Relaxed point defects in Sc2Zr3N6 (C2/m)

Each is one defect in a periodic cell, named by the atoms that it adds and removes. Nearby atoms may have rearranged, and its site needn't be the most stable one. Unless it was free, the lattice is the bulk crystal's, which may come from another functional.

One N vacancy (N47Sc16Zr24), relaxed in r2SCAN:
87
Lattice="3.7449 0 -10.4055 -5.6134 -9.6745 -0.0013 3.7449 19.3489 -10.4055" pbc="T T T"
N 2.691 9.687 -19.421
N 5.472 14.506 -19.408
Zr 0.968 6.437 -18.229
Zr 3.764 11.204 -18.156
Zr 3.815 14.623 -18.085
N 1.804 7.947 -16.987
N 1.837 11.413 -17.013
N 4.592 12.795 -17.008
N 4.617 16.234 -16.978
Sc 0.02 1.657 -15.599
Sc 2.82 6.483 -15.625
Sc 0.019 8.037 -15.607
Sc 2.808 12.865 -15.611
N 0.818 0.006 -14.22
N 1.012 3.114 -14.243
N 3.628 4.835 -14.205
N 1.013 6.558 -14.237
N 3.819 7.946 -14.237
N 0.819 9.67 -14.214
N 3.821 11.403 -14.236
N 3.621 14.513 -14.208
Zr 1.864 1.573 -13.026
Zr 1.854 4.847 -13.04
Zr 4.659 6.403 -13.003
Zr 1.875 8.102 -13.013
Zr 4.67 9.682 -13.026
Zr 1.864 11.24 -13.008
Zr 4.666 12.942 -12.991
Zr 4.662 16.08 -13
Zr 4.675 19.325 -13.016
N -0.064 -1.733 -11.785
N -0.062 1.725 -11.787
N 2.747 3.087 -11.774
N 0.128 4.839 -11.805
N 2.743 6.559 -11.785
N -0.065 7.945 -11.786
N 2.935 9.666 -11.806
N -0.064 11.402 -11.766
N 2.74 12.776 -11.775
N 2.738 16.238 -11.784
Sc 1.038 12.877 -10.453
Sc 0.932 -3.224 -10.398
Sc -1.861 -1.635 -10.417
Sc 3.694 1.549 -10.447
Sc -1.851 1.624 -10.408
Sc 0.962 3.191 -10.404
Sc 0.957 6.477 -10.435
Sc 3.74 17.7 -10.41
N -0.851 -3.116 -9.009
N 1.948 -1.721 -9.032
N -1.043 -0.001 -9.015
N 1.963 1.752 -9.014
N -0.866 3.112 -9.032
N 1.762 4.827 -8.997
N -0.869 6.555 -9.041
N 1.946 7.95 -9.04
N 1.944 11.404 -9.032
Zr -0.035 4.871 -7.854
Zr -2.794 -9.647 -7.804
Zr -2.786 -3.265 -7.819
Zr 0.009 -1.537 -7.816
Zr -0.024 1.575 -7.794
Zr 0.022 8.1 -7.834
Zr 2.81 9.674 -7.813
Zr 2.8 12.939 -7.822
Zr 2.679 3.296 -7.688
N -1.754 -4.841 -6.618
N -1.941 -1.714 -6.58
N 1.059 -0.003 -6.598
N -1.935 1.733 -6.583
N 0.88 3.106 -6.567
N -1.738 4.841 -6.608
N 0.863 6.575 -6.591
N 1.038 9.699 -6.628
Sc -0.957 -3.144 -5.176
Sc 1.85 1.618 -5.164
Sc -0.932 3.217 -5.205
Sc 1.866 8.028 -5.207
N -2.732 -6.571 -3.835
N -2.735 -3.108 -3.835
N 0.073 -1.723 -3.831
N 0.076 1.726 -3.831
Zr -1.896 -4.831 -2.647
Zr -1.903 -1.573 -2.57
Zr 0.916 3.253 -2.562
N -3.611 -4.848 -1.385
N -0.812 0.002 -1.388
